Relaxed structures: Fr3Bi

In Fr3Bi, one Bi atom in 8 was replaced by Ge, Sn or Te. All runs used one cell of 32 atoms, in which the atoms and the lattice relaxed.

Fr3Bi (Fm-3m), relaxed in r2SCAN:
{"group": "Fm-3m", "cell": {"a": 9.595}, "sites": [["Bi", "4b", 0, 0, 0.5], ["Fr", "4a", 0, 0, 0], ["Fr", "8c", 0.25, 0.25, 0.25]]}

Fr3Bi (Fm-3m), relaxed in PBEsol:
{"group": "Fm-3m", "cell": {"a": 9.379}, "sites": [["Bi", "4b", 0, 0, 0.5], ["Fr", "4a", 0, 0, 0], ["Fr", "8c", 0.25, 0.25, 0.25]]}

Ge substituting for Bi in Fr3Bi (Fm-3m), 1 in 8, relaxed in r2SCAN:
{"group": "Fm-3m", "cell": {"a": 19.167}, "sites": [["Bi", "4a", 0, 0, 0], ["Bi", "24d", 0, 0.25, 0.25], ["Fr", "8c", 0.25, 0.25, 0.25], ["Fr", "24e", 0, 0, 0.2451], ["Fr", "32f", 0.1225, 0.1225, 0.3775], ["Fr", "32f", 0.1263, 0.1263, 0.1263], ["Ge", "4b", 0, 0, 0.5]]}

Ge substituting for Bi in Fr3Bi (Fm-3m), 1 in 8, relaxed in PBEsol:
{"group": "Fm-3m", "cell": {"a": 18.726}, "sites": [["Bi", "4a", 0, 0, 0], ["Bi", "24d", 0, 0.25, 0.25], ["Fr", "8c", 0.25, 0.25, 0.25], ["Fr", "24e", 0, 0, 0.2449], ["Fr", "32f", 0.1221, 0.1221, 0.3779], ["Fr", "32f", 0.1262, 0.1262, 0.1262], ["Ge", "4b", 0, 0, 0.5]]}

Sn substituting for Bi in Fr3Bi (Fm-3m), 1 in 8, relaxed in r2SCAN:
{"group": "Fm-3m", "cell": {"a": 19.225}, "sites": [["Bi", "4a", 0, 0, 0], ["Bi", "24d", 0, 0.25, 0.25], ["Fr", "8c", 0.25, 0.25, 0.25], ["Fr", "24e", 0, 0, 0.2479], ["Fr", "32f", 0.1246, 0.1246, 0.3754], ["Fr", "32f", 0.1257, 0.1257, 0.1257], ["Sn", "4b", 0, 0, 0.5]]}

Sn substituting for Bi in Fr3Bi (Fm-3m), 1 in 8, relaxed in PBEsol:
{"group": "Fm-3m", "cell": {"a": 18.791}, "sites": [["Bi", "4a", 0, 0, 0], ["Bi", "24d", 0, 0.25, 0.25], ["Fr", "8c", 0.25, 0.25, 0.25], ["Fr", "24e", 0, 0, 0.2493], ["Fr", "32f", 0.125, 0.125, 0.375], ["Fr", "32f", 0.125, 0.125, 0.125], ["Sn", "4b", 0, 0, 0.5]]}

Te substituting for Bi in Fr3Bi (Fm-3m), 1 in 8, relaxed in r2SCAN:
{"group": "Fm-3m", "cell": {"a": 19.296}, "sites": [["Bi", "4a", 0, 0, 0], ["Bi", "24d", 0, 0.25, 0.25], ["Fr", "8c", 0.25, 0.25, 0.25], ["Fr", "24e", 0, 0, 0.24], ["Fr", "32f", 0.1232, 0.1232, 0.3768], ["Fr", "32f", 0.127, 0.127, 0.127], ["Te", "4b", 0, 0, 0.5]]}

Te substituting for Bi in Fr3Bi (Fm-3m), 1 in 8, relaxed in PBEsol:
{"group": "Fm-3m", "cell": {"a": 18.862}, "sites": [["Bi", "4a", 0, 0, 0], ["Bi", "24d", 0, 0.25, 0.25], ["Fr", "8c", 0.25, 0.25, 0.25], ["Fr", "24e", 0, 0, 0.2416], ["Fr", "32f", 0.1233, 0.1233, 0.3767], ["Fr", "32f", 0.1267, 0.1267, 0.1267], ["Te", "4b", 0, 0, 0.5]]}
